Relaxed structures from a DFT study of Al(N(CH3)2)Cl adsorbed on Al/Sc-terminated Al3Sc(111)

They can include metastable forms and reference structures, such as a clean host or a free molecule. Learned potentials proposed many of the starting structures, and made any amorphous part.

A slab (Al49C2ClH6NSc16), relaxed in rev-vdW-DF2 with the first 32 atoms held:
75
Lattice="11.5808 0 0 -5.7904 10.0292 0 0 0 25" pbc="T T F"
Sc 0 0 6
Al 2.895 0 6
Sc 5.79 0 6
Al 8.686 0 6
Al -1.448 2.507 6
Al 1.448 2.507 6
Al 4.343 2.507 6
Al 7.238 2.507 6
Sc -2.895 5.015 6
Al 0 5.015 6
Sc 2.895 5.015 6
Al 5.79 5.015 6
Al -4.343 7.522 6
Al -1.448 7.522 6
Al 1.448 7.522 6
Al 4.343 7.522 6
Al 1.448 0.836 8.364
Al 4.343 0.836 8.364
Al 7.238 0.836 8.364
Al 10.133 0.836 8.364
Sc 0 3.343 8.364
Al 2.895 3.343 8.364
Sc 5.79 3.343 8.364
Al 8.686 3.343 8.364
Al -1.448 5.85 8.364
Al 1.448 5.85 8.364
Al 4.343 5.85 8.364
Al 7.238 5.85 8.364
Sc -2.895 8.358 8.364
Al 0 8.358 8.364
Sc 2.895 8.358 8.364
Al 5.79 8.358 8.364
Sc 2.891 1.671 10.703
Sc 8.68 1.683 10.711
Sc -0.009 6.692 10.708
Sc 5.793 6.69 10.709
Al 0 1.72 10.774
Al 5.783 1.723 10.779
Al -1.427 4.169 10.755
Al 1.444 4.176 10.795
Al 4.334 4.179 10.791
Al 7.205 4.166 10.761
Al -2.897 6.727 10.766
Al 2.892 6.718 10.831
Al -4.322 9.185 10.757
Al -1.478 9.182 10.763
Al 1.468 9.195 10.764
Al 4.311 9.193 10.765
Sc 0.005 0.008 13.062
Sc 5.782 0.008 13.069
Al -0.048 4.963 13.148
Al 5.825 4.958 13.148
Sc 8.682 5.012 13.051
Al -1.438 2.519 13.248
Al 1.42 2.494 13.218
Al 4.368 2.503 13.211
Al -1.488 7.541 13.235
Al 1.327 7.533 13.183
Al 4.47 7.528 13.195
Al -4.302 7.553 13.22
Al -2.904 10.015 13.243
Al 2.888 10.002 13.206
Al 7.227 2.513 13.265
Sc 2.892 5.024 13.308
Al 2.885 7.088 15.262
N 2.895 5.226 15.642
H 0.782 5.139 15.917
H 5.01 5.158 15.916
H 1.645 3.63 16.31
H 4.159 3.644 16.317
C 1.703 4.734 16.361
C 4.092 4.747 16.362
Cl 2.877 8.319 17.003
H 1.735 5.03 17.426
H 4.058 5.048 17.426

A slab (Al49C2ClH6NSc16), relaxed in rev-vdW-DF2 with the first 32 atoms held:
75
Lattice="11.5808 0 0 -5.7904 10.0292 0 0 0 25" pbc="T T F"
Sc 0 0 6
Al 2.895 0 6
Sc 5.79 0 6
Al 8.686 0 6
Al -1.448 2.507 6
Al 1.448 2.507 6
Al 4.343 2.507 6
Al 7.238 2.507 6
Sc -2.895 5.015 6
Al 0 5.015 6
Sc 2.895 5.015 6
Al 5.79 5.015 6
Al -4.343 7.522 6
Al -1.448 7.522 6
Al 1.448 7.522 6
Al 4.343 7.522 6
Al 1.448 0.836 8.364
Al 4.343 0.836 8.364
Al 7.238 0.836 8.364
Al 10.133 0.836 8.364
Sc 0 3.343 8.364
Al 2.895 3.343 8.364
Sc 5.79 3.343 8.364
Al 8.686 3.343 8.364
Al -1.448 5.85 8.364
Al 1.448 5.85 8.364
Al 4.343 5.85 8.364
Al 7.238 5.85 8.364
Sc -2.895 8.358 8.364
Al 0 8.358 8.364
Sc 2.895 8.358 8.364
Al 5.79 8.358 8.364
Sc 2.897 1.663 10.711
Sc 8.677 1.676 10.713
Al -1.454 4.162 10.725
Sc 5.798 6.688 10.711
Al 1.459 9.207 10.725
Al -0.001 1.703 10.773
Al 5.784 1.723 10.761
Al 1.423 4.164 10.786
Al 4.337 4.182 10.794
Al 7.189 4.158 10.76
Al -2.908 6.708 10.752
Sc -0.025 6.7 10.805
Al 2.895 6.715 10.786
Al -4.307 9.172 10.762
Al -1.473 9.193 10.752
Al 4.315 9.178 10.773
Sc 5.812 0.018 13.025
Sc 8.68 4.985 13.024
Sc -5.762 10.012 13.046
Al -0.054 4.793 13.109
Al 1.61 7.678 13.111
Al 8.722 0.022 13.247
Al 4.363 2.531 13.245
Al 10.131 2.463 13.247
Sc 2.847 5.042 13.155
Al 5.779 4.984 13.245
Al -4.285 7.509 13.216
Al -2.856 9.984 13.216
Al 1.466 2.447 13.251
Al 7.215 2.519 13.262
Al 4.403 7.535 13.251
Al -1.43 7.51 13.524
Al 0.742 6.255 15.146
N -0.933 7.217 15.496
H -2.057 5.42 15.735
H 0.05 9.093 15.746
C -1.911 6.39 16.244
H -2.885 6.903 16.312
C -0.714 8.475 16.251
H -1.648 9.056 16.323
Cl 1.614 5.745 17.042
H -1.546 6.178 17.263
H -0.346 8.26 17.269

A slab (Al49C2ClH6NSc16), relaxed in rev-vdW-DF2 with the first 32 atoms held:
75
Lattice="11.5808 0 0 -5.7904 10.0292 0 0 0 25" pbc="T T F"
Sc 0 0 6
Al 2.895 0 6
Sc 5.79 0 6
Al 8.686 0 6
Al -1.448 2.507 6
Al 1.448 2.507 6
Al 4.343 2.507 6
Al 7.238 2.507 6
Sc -2.895 5.015 6
Al 0 5.015 6
Sc 2.895 5.015 6
Al 5.79 5.015 6
Al -4.343 7.522 6
Al -1.448 7.522 6
Al 1.448 7.522 6
Al 4.343 7.522 6
Al 1.448 0.836 8.364
Al 4.343 0.836 8.364
Al 7.238 0.836 8.364
Al 10.133 0.836 8.364
Sc 0 3.343 8.364
Al 2.895 3.343 8.364
Sc 5.79 3.343 8.364
Al 8.686 3.343 8.364
Al -1.448 5.85 8.364
Al 1.448 5.85 8.364
Al 4.343 5.85 8.364
Al 7.238 5.85 8.364
Sc -2.895 8.358 8.364
Al 0 8.358 8.364
Sc 2.895 8.358 8.364
Al 5.79 8.358 8.364
Sc 2.892 1.671 10.722
Sc 8.674 1.668 10.705
Sc -0.004 6.689 10.704
Sc 5.778 6.679 10.704
Al -0.005 1.681 10.809
Al 5.785 1.7 10.767
Al -1.429 4.166 10.756
Al 1.415 4.177 10.754
Al 4.359 4.163 10.765
Al 7.198 4.157 10.766
Al -2.901 6.722 10.765
Al 2.89 6.722 10.774
Al -4.343 9.189 10.807
Al -1.465 9.172 10.753
Al 1.47 9.178 10.768
Al 4.334 9.191 10.804
Sc 8.675 5.012 13.049
Sc 2.89 5.014 13.066
Sc -0.006 10.026 13.072
Al 4.343 2.515 13.212
Al -1.47 2.562 13.153
Al 1.402 2.591 13.179
Al -0.019 5.012 13.224
Al -4.319 7.487 13.161
Al -1.452 7.506 13.236
Al 1.45 7.528 13.246
Al 4.299 7.504 13.213
Al -2.854 9.947 13.174
Al 2.852 9.986 13.198
Al 7.215 2.512 13.265
Al 5.773 4.984 13.259
Sc 5.786 10.027 13.316
Al 1.778 1.022 15.305
N 0.161 0.091 15.657
H -0.974 1.879 15.925
H -4.634 8.254 15.934
H 9.724 0.374 16.295
H 5.201 8.226 16.295
C 10.708 0.875 16.364
C 6.12 8.837 16.368
Cl 2.825 1.622 17.063
H 10.961 0.989 17.435
H 6.34 9.004 17.44

A slab (Al49C2ClH6NSc16), relaxed in rev-vdW-DF2 with the first 32 atoms held:
75
Lattice="11.5808 0 0 -5.7904 10.0292 0 0 0 25" pbc="T T F"
Sc 0 0 6
Al 2.895 0 6
Sc 5.79 0 6
Al 8.686 0 6
Al -1.448 2.507 6
Al 1.448 2.507 6
Al 4.343 2.507 6
Al 7.238 2.507 6
Sc -2.895 5.015 6
Al 0 5.015 6
Sc 2.895 5.015 6
Al 5.79 5.015 6
Al -4.343 7.522 6
Al -1.448 7.522 6
Al 1.448 7.522 6
Al 4.343 7.522 6
Al 1.448 0.836 8.364
Al 4.343 0.836 8.364
Al 7.238 0.836 8.364
Al 10.133 0.836 8.364
Sc 0 3.343 8.364
Al 2.895 3.343 8.364
Sc 5.79 3.343 8.364
Al 8.686 3.343 8.364
Al -1.448 5.85 8.364
Al 1.448 5.85 8.364
Al 4.343 5.85 8.364
Al 7.238 5.85 8.364
Sc -2.895 8.358 8.364
Al 0 8.358 8.364
Sc 2.895 8.358 8.364
Al 5.79 8.358 8.364
Sc 2.89 1.675 10.705
Sc 8.689 1.668 10.706
Sc 0.005 6.685 10.706
Sc 5.787 6.688 10.724
Al -0.004 1.712 10.774
Al 5.788 1.706 10.759
Al -1.448 4.179 10.801
Al 1.411 4.162 10.775
Al 4.353 4.161 10.753
Al 7.226 4.174 10.812
Al -2.897 6.7 10.811
Al 2.895 6.716 10.768
Al -4.322 9.194 10.753
Al -1.478 9.179 10.758
Al 1.479 9.176 10.758
Al 4.317 9.179 10.768
Sc 0.007 10.026 13.042
Sc 0.002 0.002 13.068
Sc 2.896 5.013 13.068
Al -1.397 2.503 13.202
Al 4.35 2.504 13.226
Al 7.206 2.461 13.171
Al 5.74 4.936 13.179
Al 0.03 4.974 13.203
Al 4.341 7.523 13.225
Al -4.301 7.606 13.181
Al -1.423 7.575 13.167
Al -2.888 10.025 13.226
Al 1.447 2.508 13.265
Sc -2.893 5.016 13.315
Al 1.473 7.539 13.252
Al 2.894 9.999 13.252
Al 6.914 6.033 15.308
N 8.541 5.115 15.657
H 7.579 3.231 15.938
H -1.942 6.925 15.926
H 9.326 3.235 16.296
H -1.023 5.439 16.281
C 8.396 3.829 16.37
C -2.018 5.917 16.361
Cl 5.869 6.619 17.072
H 8.176 3.994 17.441
H -2.266 6.021 17.434

A slab (Al49C2ClH6NSc16), relaxed in rev-vdW-DF2 with the first 32 atoms held:
75
Lattice="11.5808 0 0 -5.7904 10.0292 0 0 0 25" pbc="T T F"
Sc 0 0 6
Al 2.895 0 6
Sc 5.79 0 6
Al 8.686 0 6
Al -1.448 2.507 6
Al 1.448 2.507 6
Al 4.343 2.507 6
Al 7.238 2.507 6
Sc -2.895 5.015 6
Al 0 5.015 6
Sc 2.895 5.015 6
Al 5.79 5.015 6
Al -4.343 7.522 6
Al -1.448 7.522 6
Al 1.448 7.522 6
Al 4.343 7.522 6
Al 1.448 0.836 8.364
Al 4.343 0.836 8.364
Al 7.238 0.836 8.364
Al 10.133 0.836 8.364
Sc 0 3.343 8.364
Al 2.895 3.343 8.364
Sc 5.79 3.343 8.364
Al 8.686 3.343 8.364
Al -1.448 5.85 8.364
Al 1.448 5.85 8.364
Al 4.343 5.85 8.364
Al 7.238 5.85 8.364
Sc -2.895 8.358 8.364
Al 0 8.358 8.364
Sc 2.895 8.358 8.364
Al 5.79 8.358 8.364
Sc 2.9 1.672 10.712
Sc 8.688 1.671 10.723
Sc -0.006 6.69 10.709
Sc 5.792 6.683 10.712
Al 0.002 1.69 10.803
Al 5.792 1.7 10.763
Al -1.427 4.181 10.75
Al 1.416 4.164 10.768
Al 4.374 4.161 10.763
Al 7.214 4.163 10.762
Al -2.899 6.726 10.771
Al 2.893 6.722 10.768
Al -4.345 9.195 10.792
Al -1.484 9.178 10.771
Al 1.458 9.175 10.752
Al 4.327 9.184 10.803
Sc -2.892 5.015 13.058
Sc 2.901 5.012 13.052
Sc 0.001 10.027 13.058
Sc 11.578 0.001 13.244
Al 7.242 2.505 13.197
Al -1.418 2.582 13.186
Al 1.468 2.554 13.205
Al 0.003 5.005 13.233
Al -4.292 7.515 13.195
Al 1.458 7.526 13.234
Al 4.311 7.482 13.204
Al -2.865 9.99 13.195
Al 2.847 9.97 13.191
Al 4.371 2.525 13.254
Al 5.79 4.983 13.254
Al -1.453 7.525 13.269
Al 9.789 1.06 15.38
Cl -5.688 9.958 15.875
H 7.464 2.623 16.003
N 9.014 1.521 16.932
C 7.799 2.313 17.006
H 6.972 1.747 17.477
H 7.956 3.232 17.604
H 10.4 0.545 18.199
C 9.481 1.141 18.256
H 8.717 0.544 18.791
H 9.689 2.035 18.874
